Relaxed structures from a DFT study of an O vacancy near the interface of amorphous HfO2 on amorphous In3GaZn2O8

They can include metastable forms and reference structures, such as a clean host or a free molecule. Learned potentials proposed many of the starting structures, and made any amorphous part.

A periodic cell (Ga10Hf40In30O159Zn20, charge +1, net moment 1 μB), relaxed in r2SCAN:
259
Lattice="11 0 0 0 11 0 0 0 26.6804" pbc="T T T"
O 4.34 5.758 0.333
In 1.715 9.266 0.261
O 5.047 0.042 0.524
Ga 0.842 4.097 0.743
O 3.466 8.28 0.728
In 9.633 1.851 0.944
O 10.504 5.403 0.906
Zn 5.027 1.908 1.082
O 0.397 7.798 1.13
O 6.997 5.325 1.42
Zn 6.899 7.412 1.431
O 7.409 9.663 1.475
O 8.849 7.354 1.607
In 9.61 9.4 1.786
O 0.579 2.633 1.92
O 0.697 10.226 1.907
In 1.871 0.97 1.991
O 1.936 5.071 1.985
In 4.85 9.529 1.952
In 3.646 6.532 2.108
Zn 7.208 0.464 2.191
In 8.873 5.264 2.329
O 3.552 2.185 2.437
Zn 5.899 4.154 2.434
Ga 0.722 6.468 2.409
O 9.229 0.417 2.454
O 6.407 2.311 2.485
O 9.138 3.207 2.763
O 5.372 7.636 2.768
O 3.122 10.432 2.951
Zn 3.01 3.833 3.301
O 2.102 7.352 3.31
O 4.586 5.048 3.471
O 5.778 10.754 3.51
O 10.498 5.915 3.663
In 1.53 9.263 3.706
Zn 4.234 0.89 3.831
Zn 7.715 2.464 3.939
O 10.257 9.105 3.896
In 10.991 3.41 3.986
O 7.869 5.624 4.236
O 0.701 1.29 4.253
In 9.938 0.159 4.479
In 9.213 7.383 4.628
In 5.745 6.594 4.665
O 1.853 3.964 4.812
O 8.001 0.738 4.896
O 7.265 8.103 4.88
In 6.641 9.974 5.25
O 3.518 1.337 5.522
O 9.77 3.675 5.638
O 7.003 3.105 5.679
O 3.82 6.93 5.71
O 1.853 9.363 5.775
Ga 8.054 4.657 5.852
In 1.554 1.097 6.209
In 2.619 5.264 6.25
O 6.292 5.52 6.364
O 4.796 9.694 6.386
O 10.646 0.052 6.495
O 9.883 7.893 6.531
Ga 3.348 8.496 6.548
Ga 4.273 0.399 6.924
In 7.648 1.461 6.911
Zn 5.48 3.551 6.918
Zn 0.258 9.175 6.923
O 7.6 10.369 7.085
O 5.603 1.499 7.49
O 8.77 5.274 7.481
O 1.016 5.53 7.506
In 10.588 3.972 7.643
O 3.82 4.227 7.554
O 0.878 2.231 7.897
Ga 9.141 7.006 7.912
O 2.766 0.238 7.951
O 9.101 2.335 8.05
Zn 6.326 6.015 8.173
O 2.82 8.11 8.281
In 10.345 0.642 8.54
O 7.515 7.569 8.736
O 6.333 4.053 8.807
O 0.354 9.753 8.829
In 7.118 9.701 8.912
Zn 1.48 6.709 9.007
Zn 2.176 1.916 9.315
O 10.352 6.989 9.29
Zn 5.482 1.214 9.536
In 4.319 4.413 9.621
In 2.425 9.733 9.56
O 7.359 1.232 9.69
In 8.038 3.346 9.741
O 10.08 4.199 9.79
O 5.336 10.188 9.848
O 4.03 2.364 9.881
O 5.347 6.343 9.903
O 8.943 9.953 9.866
O 2.719 5.727 10.265
Ga 10.432 8.772 10.278
O 10.419 1.16 10.525
O 2.26 0.456 10.711
O 1.205 8.028 10.673
Ga 9.841 5.86 10.77
In 7.138 7.043 10.877
O 1.678 2.992 11.154
O 8.047 5.22 11.153
In 3.919 7.231 11.19
In 8.524 0.574 11.295
O 9.136 7.646 11.368
In 10.634 3.01 11.583
O 3.36 9.194 11.585
Ga 5.073 10.028 11.747
O 8.515 2.682 11.786
Zn 0.757 0.375 11.892
In 3.538 1.907 11.921
O 5.825 8.229 11.927
O 4.068 4.045 12.072
In 2.058 4.826 12.091
O 10.78 9.698 12.131
O 5.397 0.861 12.215
O 10.899 5.235 12.175
In 1.391 8.364 12.759
Zn 8.055 4.195 12.914
O 7.808 10.483 12.878
O 2.75 6.654 13.117
O 10.808 1.517 13.175
Ga 4.982 5.135 13.239
In 9.155 8.771 13.168
O 2.562 1.002 13.543
O 6.384 4.09 13.775
O 5.094 9.927 13.78
O 1.266 3.962 13.946
O 10.764 7.481 13.851
Zn 5.93 8.12 13.949
O 7.741 7.618 14.067
Hf 6.332 0.453 14.212
O 9.199 4.579 14.419
Hf 10.97 5.579 14.395
Zn 3.287 10.417 14.396
Hf 1.21 2.08 14.695
O 2.236 8.757 14.695
Zn 9.854 0.732 14.772
O 4.309 5.284 14.998
O 5.162 1.935 15.086
O 8.107 0.419 15.293
Hf 3.171 7.016 15.374
O 0.539 10.956 15.399
Zn 8.275 6.678 15.595
O 4.961 7.965 15.631
O 10.468 2.446 15.682
Hf 5.803 3.897 15.759
O 1.498 5.939 15.816
O 2.479 2.396 16.233
O 5.92 10.802 16.204
O 7.483 2.772 16.328
O 10.002 5.945 16.266
O 3.134 10.722 16.337
Hf 9.24 3.853 16.446
O 6.943 5.428 16.396
Hf 1.373 9.728 16.703
Hf 4.36 1.213 16.878
O 7.651 7.943 17.04
Hf 5.827 8.94 17.204
Hf 7.787 0.891 17.272
O 2.552 7.842 17.291
O 4.689 3.404 17.357
O 10.822 8.286 17.372
O 0.142 4.12 17.598
O 9.487 10.682 17.623
Hf 0.652 6.405 17.661
Hf 2.019 3.318 17.926
O 9.231 2.077 18.225
O 8.617 4.642 18.22
O 5.973 1.282 18.329
Hf 9.052 8.805 18.329
Hf 7.068 6.023 18.363
O 5.317 7.394 18.418
O 4.515 9.912 18.523
O 7.24 10.021 18.515
O 1.289 10.668 18.488
O 3.368 1.886 18.683
O 2.192 5.19 18.711
O 0.891 2.132 19.119
Hf 10.476 0.567 19.225
Hf 10.046 3.679 19.437
O 5.977 4.833 19.377
Hf 3.611 8.159 19.374
Hf 5.252 3.006 19.459
O 10.68 5.881 19.5
O 8.347 7.194 19.488
O 1.494 7.728 19.734
O 10.013 9.498 19.984
Hf 5.916 10.713 20.039
Hf 2.503 0.679 20.099
O 6.834 2.451 20.523
Hf 1.53 5.788 20.642
O 3.628 6.584 20.649
O 4.526 1.045 20.73
O 9.824 1.947 20.698
O 8.721 4.509 20.738
O 2.725 9.714 20.732
O 5.093 9.05 20.914
O 0.633 0.19 21.005
O 0.493 3.995 21.028
O 4.277 3.695 21.14
Hf 9.297 6.356 21.144
Hf 0.706 9.082 21.19
O 7.352 10.672 21.381
O 2.298 1.928 21.72
O 0.104 6.99 21.877
Hf 7.495 3.496 22.01
Hf 0.314 2.147 22.083
O 8.034 7.623 22.094
Hf 4.399 5.501 22.213
O 6.411 5.212 22.39
O 2.26 5.649 22.535
Hf 3.91 9.145 22.593
Hf 4.153 2.158 22.655
Hf 8.209 9.537 22.669
O 1.963 8.575 22.819
O 10.223 9.411 22.793
O 4.201 0.042 23.117
O 8.857 5.372 23.088
O 6.192 2.369 23.265
O 8.906 2.613 23.282
O 4.797 7.375 23.276
O 4.035 4.064 23.624
O 0.606 0.68 23.725
O 0.444 3.258 23.81
Hf 7.259 6.597 23.806
Hf 1.353 6.878 23.827
O 7.267 8.656 24.266
O 8.614 10.926 24.263
Hf 9.736 4.207 24.54
O 3.215 1.844 24.558
Hf 7.524 1.713 24.688
Hf 10.511 10.257 24.689
O 6.134 0.194 24.932
O 10.93 5.918 24.902
O 3.739 9.21 24.86
O 5.755 5.803 25.001
O 2.801 6.311 25.055
O 0.584 8.51 25.24
Hf 4.126 0.129 25.265
Hf 1.181 1.901 25.269
O 8.058 3.516 25.499
O 8.399 6.285 25.501
Hf 3.864 4.329 25.595
Hf 4.485 7.392 25.591
Hf 7.285 9.89 26.072
O 10.841 0.576 26.2
O 10.613 3.135 26.197
O 9.29 9.154 26.22
O 5.299 3.163 26.348
O 2.179 3.515 26.29
Zn 6.769 4.698 26.299
Hf 10.032 7.117 26.353
O 2.379 0.325 26.512
O 6.033 8.306 26.562
O 7.921 0.971 26.658

A periodic cell (Ga10Hf40In30O159Zn20), relaxed in r2SCAN:
259
Lattice="11 0 0 0 11 0 0 0 26.6804" pbc="T T T"
In 1.718 9.269 0.248
O 4.346 5.761 0.327
O 5.043 0.044 0.514
Ga 0.846 4.098 0.74
O 3.468 8.284 0.723
In 9.632 1.853 0.942
O 10.512 5.409 0.904
Zn 5.04 1.907 1.083
O 0.398 7.806 1.122
O 7.008 5.326 1.417
Zn 6.903 7.412 1.421
O 7.406 9.668 1.47
O 8.852 7.358 1.596
In 9.613 9.406 1.777
O 0.592 2.635 1.921
In 4.858 9.534 1.946
O 0.703 10.236 1.892
In 1.886 0.975 1.979
O 1.945 5.077 1.973
In 3.654 6.536 2.103
Zn 7.216 0.459 2.213
In 8.886 5.268 2.33
O 3.566 2.188 2.443
Zn 5.914 4.153 2.436
Ga 0.73 6.474 2.399
O 9.236 0.42 2.454
O 6.428 2.313 2.476
O 9.155 3.211 2.762
O 5.38 7.64 2.759
O 3.128 10.437 2.939
Zn 3.023 3.84 3.302
O 2.107 7.364 3.295
O 4.6 5.054 3.46
O 5.779 10.755 3.512
O 10.507 5.929 3.655
In 1.528 9.274 3.689
Zn 4.229 0.882 3.848
Zn 7.732 2.471 3.939
O 10.261 9.111 3.877
In 0.012 3.399 3.996
O 7.886 5.628 4.231
O 0.712 1.285 4.266
In 9.946 0.157 4.489
In 9.228 7.39 4.624
In 5.758 6.603 4.659
O 1.864 4.004 4.802
O 8.008 0.74 4.89
O 7.279 8.114 4.861
In 6.646 9.979 5.259
O 3.521 1.332 5.537
O 9.794 3.677 5.642
O 7.025 3.114 5.673
O 3.825 6.945 5.68
O 1.861 9.404 5.752
Ga 8.079 4.663 5.851
In 1.563 1.044 6.233
In 2.627 5.284 6.264
O 6.314 5.527 6.349
O 4.798 9.704 6.372
O 10.639 0.034 6.503
O 9.938 7.886 6.51
Ga 3.35 8.511 6.523
In 7.659 1.468 6.913
Zn 5.5 3.56 6.925
Ga 4.283 0.402 6.95
Zn 0.302 9.166 6.959
O 7.59 10.381 7.092
O 5.612 1.522 7.48
O 8.796 5.283 7.471
O 3.853 4.269 7.555
O 1.056 5.508 7.563
In 10.614 3.962 7.662
O 0.894 2.207 7.907
Ga 9.178 7.018 7.895
O 2.775 0.217 7.966
O 9.111 2.332 8.055
Zn 6.341 6.034 8.151
O 2.769 8.104 8.222
In 10.353 0.635 8.556
O 7.55 7.617 8.669
O 6.352 4.046 8.799
O 0.382 9.765 8.845
In 7.098 9.75 8.94
Zn 1.542 6.695 9.079
O 10.376 6.989 9.277
Zn 2.181 1.877 9.352
Zn 5.483 1.273 9.537
In 4.336 4.449 9.624
In 2.485 9.664 9.601
O 7.363 1.22 9.698
In 8.056 3.358 9.749
O 10.102 4.188 9.789
O 5.252 10.252 9.758
O 4.025 2.404 9.895
O 5.406 6.375 9.854
O 8.949 9.968 9.864
Ga 10.451 8.786 10.285
O 2.797 5.768 10.364
O 10.446 1.174 10.534
O 2.323 0.398 10.745
O 1.2 8.037 10.685
Ga 9.882 5.859 10.757
In 7.22 7.084 10.784
O 8.074 5.245 11.122
O 1.673 2.956 11.155
In 8.557 0.596 11.305
O 9.194 7.651 11.363
In 4.176 7.108 11.452
In 10.639 3.02 11.628
O 3.432 9.056 11.6
Ga 5.078 10.041 11.679
O 8.514 2.709 11.791
O 6.085 8.437 11.803
Zn 0.787 0.368 11.902
In 3.555 1.907 11.957
In 2.075 4.779 12.119
O 10.777 9.707 12.13
O 5.412 0.844 12.197
O 4.056 3.984 12.184
O 10.911 5.23 12.168
In 1.342 8.334 12.78
Zn 8.092 4.262 12.912
O 7.873 10.557 12.925
O 10.779 1.485 13.178
Ga 4.966 5.26 13.209
In 9.117 8.782 13.16
O 2.229 6.484 13.441
O 2.544 0.966 13.55
O 6.404 4.247 13.743
O 5.094 9.903 13.754
O 1.212 3.881 13.946
O 10.678 7.54 13.923
Zn 5.889 8.08 13.886
O 7.701 7.621 14.061
Hf 6.329 0.421 14.205
O 9.274 4.612 14.4
Hf 0.077 5.634 14.394
Zn 3.3 10.383 14.398
Hf 1.179 2.031 14.71
O 2.225 8.759 14.717
Zn 9.807 0.71 14.755
O 5.184 1.951 15.039
O 4.293 5.281 15.011
O 8.081 0.372 15.334
Hf 3.118 6.959 15.392
O 0.496 10.936 15.402
Zn 8.31 6.689 15.562
O 4.914 7.959 15.609
O 10.433 2.405 15.708
Hf 5.807 3.921 15.695
O 1.518 5.83 15.955
O 2.473 2.415 16.223
O 5.866 10.802 16.193
O 7.498 2.777 16.296
O 10.024 5.967 16.271
O 3.105 10.757 16.337
Hf 9.248 3.877 16.407
O 6.967 5.427 16.37
Hf 1.364 9.725 16.687
Hf 4.352 1.252 16.838
O 7.631 7.939 17.029
Hf 5.797 8.925 17.164
Hf 7.774 0.909 17.278
O 4.728 3.402 17.326
O 2.519 7.841 17.315
O 10.8 8.298 17.384
O 0.097 4.101 17.621
O 9.472 10.684 17.634
Hf 0.62 6.423 17.7
Hf 1.976 3.326 17.913
O 8.6 4.63 18.208
O 5.95 1.282 18.318
O 9.195 2.058 18.271
Hf 7.061 6.016 18.333
Hf 9.02 8.812 18.32
O 5.292 7.382 18.394
O 4.494 9.887 18.518
O 7.215 10.02 18.499
O 1.274 10.661 18.488
O 3.353 1.915 18.669
O 2.171 5.165 18.751
O 0.872 2.122 19.122
Hf 10.456 0.556 19.231
Hf 3.588 8.145 19.346
Hf 5.237 3.013 19.43
Hf 10.01 3.663 19.436
O 5.963 4.841 19.367
O 10.656 5.866 19.52
O 8.331 7.186 19.476
O 1.462 7.709 19.735
O 9.989 9.488 19.991
Hf 5.896 10.7 20.015
Hf 2.489 0.675 20.068
O 6.813 2.454 20.513
O 4.509 1.037 20.711
O 9.807 1.933 20.718
O 8.697 4.51 20.74
Hf 1.509 5.772 20.654
O 3.609 6.59 20.656
O 2.712 9.703 20.717
O 5.088 9.043 20.91
O 0.629 0.181 21.004
O 0.469 3.985 21.04
O 4.273 3.695 21.134
Hf 9.279 6.356 21.136
Hf 0.694 9.076 21.179
O 7.334 10.671 21.365
O 2.292 1.923 21.703
O 0.086 6.983 21.89
Hf 7.472 3.49 22
Hf 0.311 2.141 22.074
O 8.018 7.628 22.086
Hf 4.391 5.497 22.201
O 6.402 5.215 22.386
O 2.252 5.639 22.544
Hf 4.141 2.152 22.634
Hf 3.901 9.141 22.571
Hf 8.198 9.543 22.653
O 1.952 8.571 22.811
O 10.212 9.412 22.79
O 4.197 0.035 23.105
O 8.849 5.381 23.091
O 6.178 2.366 23.264
O 8.884 2.621 23.284
O 4.787 7.377 23.276
O 4.03 4.061 23.618
O 0.605 0.675 23.722
O 0.429 3.251 23.809
Hf 7.253 6.602 23.799
Hf 1.345 6.879 23.822
O 7.263 8.663 24.259
O 8.606 10.932 24.253
O 3.204 1.839 24.541
Hf 9.726 4.208 24.534
Hf 7.515 1.719 24.685
Hf 10.501 10.259 24.68
O 6.128 0.196 24.925
O 10.924 5.917 24.901
O 3.724 9.212 24.859
O 5.752 5.803 24.995
O 2.794 6.316 25.058
O 0.577 8.512 25.234
Hf 4.12 0.131 25.251
Hf 1.175 1.902 25.263
O 8.055 3.518 25.507
O 8.392 6.294 25.499
Hf 3.864 4.333 25.587
Hf 4.479 7.396 25.581
Hf 7.282 9.896 26.066
O 10.835 0.58 26.193
O 10.611 3.14 26.2
O 9.286 9.16 26.214
O 5.295 3.162 26.343
O 2.18 3.514 26.282
Zn 6.765 4.706 26.296
Hf 10.028 7.121 26.349
O 2.378 0.332 26.505
O 6.032 8.308 26.555
O 7.921 0.972 26.65

A periodic cell (Ga10Hf40In30O159Zn20), relaxed in r2SCAN:
259
Lattice="11 0 0 0 11 0 0 0 26.6804" pbc="T T T"
O 4.344 5.746 0.329
In 1.721 9.256 0.259
O 5.058 0.018 0.512
Ga 0.842 4.086 0.745
O 3.472 8.268 0.725
O 10.511 5.398 0.912
In 9.627 1.84 0.952
Zn 5.064 1.882 1.088
O 0.397 7.795 1.126
O 7.008 5.302 1.429
Zn 6.901 7.391 1.424
O 7.41 9.664 1.477
O 8.849 7.345 1.588
In 9.611 9.395 1.787
O 0.587 2.617 1.917
O 0.699 10.227 1.895
In 1.889 0.964 1.98
O 1.944 5.058 1.982
In 4.864 9.515 1.958
In 3.659 6.514 2.113
Zn 7.218 0.425 2.28
In 8.886 5.261 2.344
O 3.575 2.17 2.434
Ga 0.732 6.461 2.403
O 9.232 0.411 2.474
O 6.436 2.284 2.501
Zn 5.925 4.125 2.458
O 9.152 3.201 2.776
O 5.386 7.617 2.762
O 3.129 10.421 2.931
Zn 3.031 3.812 3.311
O 2.111 7.352 3.291
O 4.606 5.03 3.471
O 5.78 10.72 3.542
O 10.508 5.925 3.663
In 1.529 9.261 3.693
Zn 4.232 0.859 3.851
O 10.259 9.097 3.88
Zn 7.746 2.449 3.97
In 0.01 3.39 3.999
O 7.89 5.621 4.247
O 0.699 1.283 4.271
In 9.947 0.137 4.509
In 5.77 6.585 4.672
In 9.236 7.383 4.655
O 1.866 3.982 4.805
O 8.005 0.701 4.937
O 7.283 8.104 4.874
In 6.638 9.953 5.32
O 3.503 1.348 5.514
O 7.051 3.106 5.688
O 9.805 3.668 5.656
O 3.833 6.931 5.666
O 1.853 9.359 5.747
Ga 8.095 4.656 5.868
In 1.545 1.106 6.243
In 2.621 5.283 6.255
O 4.752 9.723 6.34
O 6.322 5.523 6.38
O 10.641 0.036 6.516
O 9.931 7.913 6.533
Ga 3.35 8.493 6.51
Ga 4.269 0.421 6.934
Zn 5.505 3.6 6.909
In 7.637 1.438 6.953
Zn 0.325 9.171 6.978
O 7.471 10.366 7.202
O 5.577 1.585 7.442
O 8.819 5.298 7.475
O 3.854 4.292 7.556
O 1.054 5.517 7.551
In 10.607 3.97 7.679
O 2.746 0.285 7.932
O 0.869 2.234 7.93
Ga 9.178 7.041 7.923
O 9.084 2.324 8.091
Zn 6.387 6.045 8.197
O 2.816 8.101 8.227
In 10.327 0.588 8.57
O 7.562 7.581 8.718
O 6.348 4.076 8.829
O 0.486 9.774 8.848
Zn 1.539 6.734 9.049
In 7.028 9.731 9.103
O 10.427 7.008 9.274
Zn 2.164 1.894 9.364
Zn 5.434 1.338 9.459
In 4.326 4.485 9.618
In 2.628 9.734 9.558
O 4.997 10.395 9.611
O 7.303 1.179 9.735
In 8.044 3.349 9.76
O 10.087 4.214 9.806
O 9.048 10.027 9.759
O 4 2.461 9.924
O 5.379 6.405 9.942
Ga 10.514 8.811 10.259
O 2.747 5.753 10.354
O 10.459 1.2 10.531
O 1.267 8.069 10.715
O 2.346 0.423 10.766
Ga 9.877 5.89 10.762
In 7.181 7.098 10.877
O 1.677 2.96 11.201
O 8.067 5.265 11.153
O 6.618 9.036 11.19
In 8.572 0.567 11.284
O 9.23 7.664 11.335
In 4.007 7.099 11.438
In 10.629 3.029 11.616
O 3.555 9.084 11.568
Ga 5.132 10.113 11.562
O 8.507 2.697 11.781
Zn 0.791 0.377 11.875
In 3.574 1.936 11.973
In 2.056 4.777 12.147
O 10.772 9.724 12.128
O 4.079 4.082 12.182
O 10.901 5.245 12.185
O 5.422 0.863 12.251
In 1.297 8.347 12.798
Zn 8.063 4.235 12.897
O 8.031 10.665 13.04
In 9.092 8.782 13.117
O 10.803 1.5 13.167
Ga 5.004 5.301 13.249
O 2.434 6.572 13.306
O 2.596 0.976 13.582
O 5.196 9.787 13.656
O 6.4 4.242 13.77
O 10.654 7.523 13.914
O 7.64 7.571 13.938
Zn 5.789 7.928 13.909
O 1.205 3.908 13.974
Hf 6.342 0.378 14.214
Zn 3.376 10.347 14.346
O 9.221 4.594 14.406
Hf 10.992 5.604 14.393
Zn 9.764 0.717 14.699
Hf 1.169 2.018 14.706
O 2.217 8.773 14.698
O 4.285 5.297 15.018
O 5.209 1.935 15.057
O 8.06 0.41 15.398
Hf 3.108 6.979 15.388
O 0.465 10.945 15.392
Zn 8.249 6.694 15.517
O 4.89 7.961 15.646
O 10.417 2.414 15.688
Hf 5.797 3.906 15.719
O 1.472 5.885 15.886
O 2.461 2.399 16.227
O 5.814 10.755 16.16
O 7.478 2.803 16.346
O 9.976 5.965 16.261
O 3.097 10.742 16.293
Hf 9.239 3.871 16.425
O 6.938 5.444 16.374
Hf 1.353 9.742 16.668
Hf 4.333 1.231 16.828
O 7.639 7.958 16.993
Hf 5.801 8.93 17.181
Hf 7.78 0.932 17.317
O 4.683 3.407 17.329
O 2.503 7.835 17.305
O 10.794 8.299 17.372
O 0.111 4.114 17.605
Hf 0.614 6.424 17.679
O 9.47 10.691 17.657
Hf 1.992 3.324 17.914
O 8.603 4.641 18.218
O 5.933 1.274 18.303
O 9.216 2.078 18.262
Hf 7.057 6.015 18.336
Hf 9.024 8.812 18.315
O 5.298 7.385 18.409
O 4.483 9.892 18.519
O 7.209 10.022 18.501
O 1.28 10.673 18.475
O 3.352 1.897 18.668
O 2.17 5.181 18.729
O 0.877 2.134 19.122
Hf 10.469 0.561 19.233
Hf 5.231 3.003 19.43
Hf 10.027 3.676 19.438
O 5.964 4.827 19.356
Hf 3.585 8.145 19.351
O 10.658 5.873 19.512
O 8.327 7.194 19.469
O 1.466 7.715 19.736
O 9.999 9.482 19.988
Hf 5.892 10.695 20.025
Hf 2.493 0.671 20.075
O 6.819 2.443 20.495
Hf 1.513 5.779 20.648
O 4.511 1.036 20.715
O 9.813 1.94 20.714
O 8.704 4.51 20.741
O 3.611 6.584 20.653
O 2.711 9.702 20.722
O 5.084 9.04 20.911
O 0.629 0.181 21.004
O 0.478 3.99 21.037
O 4.277 3.689 21.133
Hf 9.278 6.36 21.136
Hf 0.692 9.074 21.186
O 7.332 10.665 21.369
O 2.292 1.922 21.705
O 0.087 6.982 21.885
Hf 7.474 3.481 21.99
Hf 0.311 2.143 22.079
O 8.013 7.625 22.084
Hf 4.391 5.493 22.205
O 6.404 5.205 22.384
O 2.252 5.638 22.54
Hf 4.142 2.148 22.641
Hf 3.901 9.133 22.581
Hf 8.198 9.538 22.66
O 1.955 8.564 22.816
O 10.212 9.405 22.793
O 4.191 0.031 23.108
O 8.855 5.385 23.088
O 6.18 2.358 23.251
O 8.887 2.62 23.275
O 4.794 7.367 23.273
O 4.031 4.056 23.62
O 0.601 0.673 23.723
O 0.429 3.251 23.811
Hf 7.253 6.595 23.801
Hf 1.346 6.871 23.828
O 8.61 10.928 24.25
O 7.266 8.657 24.263
O 3.206 1.836 24.548
Hf 9.722 4.208 24.536
Hf 7.519 1.712 24.681
Hf 10.502 10.253 24.687
O 6.129 0.193 24.922
O 10.926 5.911 24.907
O 3.737 9.202 24.858
O 5.753 5.793 24.999
O 2.798 6.308 25.056
O 0.579 8.507 25.238
Hf 4.122 0.123 25.256
Hf 1.171 1.897 25.267
O 8.047 3.515 25.495
O 8.394 6.279 25.498
Hf 3.866 4.317 25.592
Hf 4.483 7.385 25.591
Hf 7.277 9.897 26.078
O 10.838 0.572 26.197
O 10.602 3.131 26.2
O 9.283 9.155 26.217
O 5.295 3.145 26.347
O 2.175 3.51 26.281
Zn 6.763 4.694 26.305
Hf 10.025 7.114 26.355
O 2.382 0.319 26.506
O 7.929 0.967 26.639
O 6.039 8.294 26.56
